Relaxed structures from a DFT study of Sc on C's site in C (Fd-3m)

They can include metastable forms and reference structures, such as a clean host or a free molecule. Learned potentials proposed many of the starting structures, and made any amorphous part.

A periodic cell (C255Sc, net moment 1 μB), relaxed in r2SCAN:
256
Lattice="-7.1201 7.1201 7.1201 7.1201 -7.1201 7.1201 7.1201 7.1201 -7.1201" pbc="T T T"
C 6.226 6.227 -6.224
C 7.112 5.343 -5.34
C 5.339 7.119 -5.336
C 9.743 4.493 -4.466
C 6.227 4.449 -4.449
C 4.451 6.23 -4.448
C 7.998 6.241 -4.45
C 3.564 3.56 -3.558
C 5.34 5.34 -3.559
C 8.878 5.359 -3.564
C 3.565 7.125 -3.56
C 2.681 2.672 -2.664
C 4.453 4.45 -2.669
C 8.006 4.451 -2.673
C 2.683 6.242 -2.67
C 6.229 6.23 -2.67
C 4.451 8.012 -2.672
C 3.566 1.781 -1.777
C 1.81 3.569 -1.762
C 5.343 3.558 -1.781
C 8.901 3.556 -1.785
C 3.568 5.344 -1.779
C 7.119 5.338 -1.781
C 1.783 7.126 -1.783
C 5.341 7.12 -1.782
C 3.557 8.901 -1.786
C 2.679 0.892 -0.885
C 6.229 0.89 -0.89
C 9.764 0.886 -0.865
C 4.455 2.67 -0.888
C 8.009 2.666 -0.89
C 6.23 4.444 -0.895
C 9.794 4.443 -0.894
C 2.686 4.456 -0.881
C 0.897 6.242 -0.884
C 4.453 6.229 -0.893
C 2.664 8.012 -0.9
C 6.23 8.008 -0.894
C 4.444 9.792 -0.901
C 2.66 11.576 -0.906
C 0.952 2.668 -0.829
C 0.001 -0.003 0.007
C 3.563 0.006 -0.004
C 7.117 -0.001 0.003
C 10.676 -0.01 0.013
C 1.813 1.781 0.033
C 5.343 1.78 0.001
C 8.888 1.775 0.012
C 0.02 3.568 0.03
C 3.571 3.561 0.008
C 7.121 3.558 -0.002
C 1.786 5.344 0.006
C 5.344 5.331 -0.009
C -0.003 7.125 0.003
C 3.558 7.119 -0.007
C 7.122 7.117 -0.006
C 1.746 8.901 -0.034
C 5.334 8.898 -0.009
C 3.541 10.689 -0.03
C 1.774 12.464 -0.006
C 2.608 9.789 0.828
C 2.663 -0.878 0.883
C 6.227 -0.889 0.888
C 9.787 -0.895 0.897
C 0.895 0.891 0.9
C 4.453 0.892 0.891
C 8.003 0.889 0.897
C 11.569 0.886 0.897
C -0.884 2.672 0.901
C 2.689 2.67 0.909
C 6.231 2.669 0.891
C 9.79 2.666 0.891
C 4.455 4.448 0.891
C 8.012 4.447 0.888
C 0.899 4.455 0.906
C -0.891 6.241 0.902
C 2.672 6.231 0.892
C 6.224 6.213 0.872
C 0.88 8.012 0.885
C 4.443 8.009 0.875
C 0.874 11.575 0.88
C 3.489 8.904 1.705
C 3.548 -1.758 1.765
C 10.681 -1.784 1.784
C 1.777 0.005 1.783
C 5.34 0.002 1.779
C 8.897 -0.001 1.783
C 0.002 1.78 1.787
C 3.57 1.781 1.79
C 7.117 1.779 1.783
C 10.68 1.779 1.781
C -1.779 3.56 1.784
C 1.788 3.559 1.791
C 5.343 3.559 1.782
C 8.902 3.558 1.779
C -0.001 5.343 1.788
C 3.562 5.337 1.783
C 7.122 5.335 1.778
C -1.781 7.125 1.785
C 1.773 7.118 1.778
C 5.349 7.106 1.767
C -0.007 8.9 1.777
C -1.783 10.675 1.785
C 1.75 10.688 1.76
C 4.171 10.004 2.367
C 6.321 7.91 2.579
C 6.221 -2.669 2.679
C 9.796 -2.668 2.673
C 4.447 -0.883 2.665
C 8.011 -0.889 2.673
C -0.892 0.892 2.673
C 2.671 0.891 2.673
C 6.229 0.891 2.671
C 9.79 0.89 2.671
C -2.67 2.669 2.671
C 0.891 2.669 2.675
C 4.454 2.669 2.674
C 8.009 2.669 2.669
C -0.891 4.449 2.673
C 2.669 4.446 2.675
C 6.231 4.448 2.669
C -2.67 6.23 2.67
C 0.884 6.227 2.673
C 4.447 6.223 2.671
C -0.893 8.012 2.672
C 2.654 8.006 2.665
C -2.669 9.788 2.672
C 0.878 9.792 2.664
C 3.501 10.719 3.51
C 7.18 -3.527 3.593
C 5.342 -1.773 3.558
C 8.924 -1.76 3.564
C -0.006 0.005 3.561
C 3.56 0.002 3.56
C 7.121 0.002 3.559
C -1.781 1.78 3.56
C 1.78 1.779 3.563
C 5.34 1.78 3.56
C 8.899 1.78 3.557
C -0.005 3.554 3.563
C 3.56 3.558 3.563
C 7.118 3.559 3.557
C -1.781 5.34 3.56
C 1.761 5.321 3.565
C 5.339 5.337 3.561
C -3.559 7.12 3.559
C -0.004 7.119 3.561
C 3.527 7.077 3.575
C 7.133 7.106 3.551
C -1.781 8.9 3.561
C 1.769 8.895 3.553
C -0.004 10.68 3.559
C 4.464 -2.665 4.436
C 2.668 -0.889 4.447
C 4.45 0.891 4.449
C 8.009 0.892 4.447
C -0.893 2.667 4.449
C 6.225 2.669 4.446
C 9.788 2.67 4.445
C 8.008 4.448 4.445
C -2.671 4.45 4.446
C -4.447 6.229 4.447
C -0.892 6.23 4.449
C 2.636 6.195 4.446
C -2.668 8.012 4.448
C -0.892 9.789 4.45
C 2.66 9.779 4.435
C 8.059 -2.627 4.461
C 6.234 -0.883 4.453
C 0.889 0.889 4.45
C 2.67 2.668 4.452
C 0.879 4.439 4.45
C 4.447 4.445 4.453
C 6.229 6.223 4.452
C 0.883 8.006 4.451
C 4.312 7.817 4.588
C 6.533 -4.236 4.729
C 3.562 -1.786 5.337
C 1.782 -0.001 5.339
C 5.339 0.002 5.34
C -0.001 1.778 5.339
C 3.561 1.778 5.338
C 7.11 1.781 5.33
C -1.783 3.56 5.335
C 1.776 3.555 5.342
C 5.336 3.558 5.339
C 8.892 3.561 5.329
C -3.562 5.344 5.332
C -0.005 5.336 5.339
C 3.553 5.325 5.347
C 7.117 5.337 5.338
C -5.334 7.119 5.342
C -1.781 7.125 5.334
C 1.767 7.11 5.344
C -0.002 8.899 5.34
C 7.194 -5.336 5.41
C 5.39 -3.522 5.399
C 7.135 -1.758 5.352
C 5.324 7.077 5.372
C 3.538 8.86 5.362
C 6.234 -6.234 6.246
C 4.464 -4.461 6.24
C 0.892 -0.893 6.227
C 4.453 -0.889 6.231
C 2.675 0.889 6.225
C 6.227 0.891 6.229
C 0.889 2.666 6.228
C 4.448 2.668 6.23
C 7.99 2.67 6.211
C 2.665 4.441 6.234
C 6.224 4.446 6.231
C -0.894 4.452 6.224
C -2.67 6.242 6.217
C 0.883 6.225 6.233
C 8.008 6.231 6.228
C 6.246 -2.627 6.277
C 4.453 6.195 6.264
C 5.347 -5.345 7.13
C 3.564 -3.564 7.119
C 1.782 -1.783 7.118
C 5.344 -1.761 7.142
C 3.561 -0.001 7.118
C 1.789 1.776 7.111
C 5.337 1.779 7.119
C -0.004 3.558 7.118
C 3.558 3.555 7.124
C 7.109 3.559 7.112
C 1.776 5.335 7.123
C 5.335 5.321 7.138
C -1.784 5.36 7.096
C 4.453 -2.669 8.014
C 2.673 -0.893 8.008
C 0.908 0.893 7.992
C 4.449 0.889 8.01
C -0.897 2.665 7.998
C 2.671 2.666 8.01
C 6.225 2.669 8.009
C 0.887 4.444 8.013
C 4.45 4.439 8.02
C -2.681 4.494 7.961
C -1.813 3.593 8.84
C 3.561 -1.782 8.9
C 1.785 -0.003 8.898
C 0.013 1.761 8.886
C 3.56 1.778 8.901
C 1.782 3.558 8.904
C -0.002 5.335 8.901
C 2.675 -2.676 9.79
C 0.908 -0.907 9.795
C 2.674 0.888 9.79
C 0.902 2.665 9.797
C 3.561 -3.563 10.677
C 1.789 -1.789 10.676
C 1.788 1.778 10.686
Sc -1.881 2.095 10.781
C 0.905 0.889 11.577

A periodic cell (C255Sc, charge -1), relaxed in r2SCAN:
256
Lattice="-7.1201 7.1201 7.1201 7.1201 -7.1201 7.1201 7.1201 7.1201 -7.1201" pbc="T T T"
C 6.226 6.228 -6.225
C 7.113 5.344 -5.34
C 5.338 7.12 -5.337
C 6.227 4.45 -4.449
C 4.45 6.23 -4.448
C 3.561 3.56 -3.558
C 7.116 3.56 -3.561
C 5.339 5.34 -3.56
C 3.565 7.126 -3.558
C 2.675 2.673 -2.667
C 4.451 4.45 -2.67
C 8.005 4.452 -2.673
C 2.681 6.242 -2.67
C 6.228 6.23 -2.671
C 4.451 8.012 -2.671
C 3.561 1.781 -1.779
C 7.116 1.779 -1.779
C 1.797 3.569 -1.771
C 5.34 3.554 -1.785
C 8.898 3.557 -1.782
C 3.564 5.344 -1.78
C 7.119 5.336 -1.785
C 1.783 7.126 -1.78
C 5.34 7.12 -1.782
C 3.559 8.901 -1.782
C 10.638 1.749 -1.739
C 2.673 0.893 -0.888
C 6.227 0.891 -0.89
C 4.451 2.669 -0.89
C 8.005 2.667 -0.888
C 6.228 4.438 -0.902
C 2.678 4.455 -0.885
C 0.894 6.239 -0.885
C 4.452 6.228 -0.894
C 2.667 8.013 -0.894
C 9.749 0.892 -0.85
C 0.929 2.668 -0.85
C 3.559 0.006 -0.004
C 7.113 0 0.005
C 10.67 -0.009 0.019
C 1.801 1.785 0.022
C 5.339 1.78 0
C 8.877 1.775 0.022
C 0.008 3.569 0.019
C 3.564 3.56 0.005
C 7.119 3.554 -0.004
C 1.783 5.345 0.005
C 5.344 5.318 -0.021
C -0.001 7.126 0.005
C 3.561 7.123 0
C 1.757 8.905 -0.021
C 2.664 -0.881 0.886
C 6.226 -0.886 0.888
C 9.784 -0.895 0.9
C 0.891 0.893 0.895
C 4.45 0.892 0.891
C 7.997 0.891 0.903
C 11.566 0.887 0.897
C -0.888 2.673 0.897
C 2.681 2.669 0.903
C 6.228 2.668 0.891
C 9.787 2.667 0.895
C 4.452 4.446 0.888
C 8.014 4.441 0.886
C 0.894 4.455 0.9
C -0.892 6.242 0.903
C 2.672 6.234 0.894
C 6.227 6.19 0.851
C 0.885 8.013 0.888
C 4.453 8.014 0.883
C 2.629 9.788 0.851
C 0.879 11.575 0.886
C 5.369 7.079 1.74
C 3.518 8.931 1.74
C 3.55 -1.762 1.772
C 7.116 -1.779 1.783
C 10.679 -1.784 1.786
C 1.774 0.006 1.781
C 5.337 0.003 1.78
C 8.895 0 1.786
C -0.001 1.781 1.783
C 3.565 1.782 1.786
C 7.113 1.778 1.786
C 10.679 1.779 1.783
C -1.78 3.56 1.783
C 1.783 3.56 1.786
C 5.34 3.557 1.78
C 8.903 3.554 1.78
C -0.001 5.344 1.786
C 3.561 5.339 1.783
C 7.128 5.322 1.772
C -1.78 7.126 1.786
C 1.778 7.123 1.783
C -0.004 8.901 1.78
C -1.783 10.674 1.786
C 1.761 10.689 1.772
C 6.225 -2.662 2.675
C 9.793 -2.668 2.674
C 2.629 -2.63 2.672
C 0.877 -0.878 2.671
C 4.446 -0.884 2.668
C 8.011 -0.886 2.674
C -0.894 0.892 2.672
C 2.669 0.892 2.671
C 6.226 0.892 2.673
C 9.789 0.891 2.673
C -2.669 2.668 2.672
C 0.889 2.669 2.673
C 4.451 2.669 2.673
C 8.009 2.668 2.671
C -0.892 4.45 2.673
C 2.667 4.446 2.674
C 6.232 4.444 2.668
C -2.669 6.23 2.671
C 0.885 6.228 2.674
C 4.453 6.223 2.675
C -0.893 8.012 2.673
C 2.661 8.014 2.675
C -2.67 9.788 2.673
C 0.882 9.793 2.668
C 3.518 -3.519 3.53
C 7.16 -3.519 3.591
C 1.757 -1.758 3.556
C 5.339 -1.774 3.561
C 8.921 -1.758 3.565
C -0.007 0.006 3.559
C 3.559 0.003 3.559
C 7.119 0.003 3.562
C -1.781 1.78 3.561
C 1.779 1.78 3.561
C 5.339 1.78 3.561
C 8.899 1.78 3.561
C -3.555 3.554 3.559
C -0.007 3.554 3.562
C 3.559 3.557 3.562
C 7.119 3.557 3.559
C -1.781 5.34 3.561
C 1.757 5.318 3.565
C 5.339 5.334 3.561
C -3.559 7.12 3.559
C -0.004 7.12 3.562
C 3.518 7.079 3.591
C -1.781 8.9 3.561
C 1.773 8.9 3.561
C 4.453 -2.662 4.447
C 8.049 -2.63 4.449
C 2.667 -0.886 4.447
C 0.889 0.891 4.449
C 4.451 0.892 4.448
C 8.009 0.892 4.45
C -0.894 2.668 4.449
C 2.669 2.668 4.45
C 6.226 2.669 4.448
C 9.789 2.669 4.449
C -2.671 4.45 4.449
C 0.877 4.438 4.45
C 8.011 4.446 4.447
C -4.447 6.228 4.447
C -0.893 6.23 4.45
C 2.629 6.19 4.449
C 6.225 6.222 4.447
C -2.67 8.012 4.448
C -0.893 9.788 4.448
C 2.661 9.786 4.447
C 6.232 -0.884 4.453
C 4.446 4.444 4.453
C 0.882 8.007 4.453
C 6.433 -4.245 4.655
C 4.244 7.806 4.655
C 3.561 -1.779 5.338
C 7.128 -1.762 5.349
C 1.783 0 5.335
C 5.34 0.003 5.341
C -0.001 1.779 5.338
C 3.565 1.778 5.335
C 7.113 1.782 5.335
C -1.783 3.56 5.338
C 1.775 3.554 5.341
C 5.337 3.557 5.341
C 8.895 3.56 5.335
C -3.561 5.344 5.335
C -0.007 5.336 5.341
C 3.55 5.322 5.349
C 7.116 5.339 5.338
C -1.783 7.126 5.335
C 1.761 7.111 5.349
C 7.16 -5.309 5.381
C 5.369 -3.519 5.381
C 5.308 7.079 5.381
C 6.225 -6.226 6.238
C 4.453 -4.454 6.238
C 2.672 -2.674 6.227
C 0.894 -0.895 6.221
C 4.452 -0.886 6.233
C -0.888 0.887 6.224
C 2.681 0.891 6.218
C 6.228 0.892 6.23
C -2.674 2.673 6.224
C 0.891 2.667 6.226
C 4.45 2.668 6.23
C 7.997 2.669 6.218
C 2.664 4.441 6.235
C 6.226 4.446 6.233
C -4.456 4.455 6.221
C -0.895 4.452 6.226
C -2.671 6.242 6.218
C 0.879 6.225 6.235
C 6.227 -2.63 6.27
C 4.451 6.19 6.27
C 7.116 -7.117 7.121
C 5.339 -5.34 7.126
C 3.561 -3.563 7.121
C 1.783 -1.785 7.116
C 5.344 -1.758 7.142
C 0.008 -0.009 7.103
C 3.564 0 7.116
C -1.781 1.78 7.115
C 1.801 1.775 7.099
C 5.339 1.78 7.121
C -3.57 3.569 7.103
C -0.004 3.557 7.12
C 3.559 3.554 7.125
C 7.113 3.56 7.116
C -5.346 5.345 7.116
C 1.774 5.335 7.125
C 5.334 5.318 7.142
C -1.786 5.362 7.099
C 4.452 -2.668 8.015
C 2.678 -0.895 8.006
C 0.929 0.892 7.971
C 4.451 0.891 8.011
C -0.895 2.666 8.003
C 2.673 2.667 8.009
C 6.227 2.669 8.011
C 0.885 4.446 8.014
C 4.45 4.438 8.023
C -2.669 4.49 7.971
C 3.564 -1.784 8.901
C 1.797 -0.009 8.892
C 0.04 1.75 8.86
C 3.561 1.779 8.901
C -1.812 3.601 8.86
C 1.779 3.557 8.903
C -0.687 0.685 9.586
C -2.876 2.875 9.586
C 2.681 -2.682 9.791
C 0.929 -0.93 9.792
C 2.675 0.887 9.788
C 0.896 2.666 9.795
C 1.801 -1.802 10.676
C 0.04 -0.041 10.65
Sc -1.781 1.78 10.681
C 1.785 1.78 10.681
C 0.896 0.894 11.567
C 1.78 0.003 12.458
C 0.885 -0.886 13.347
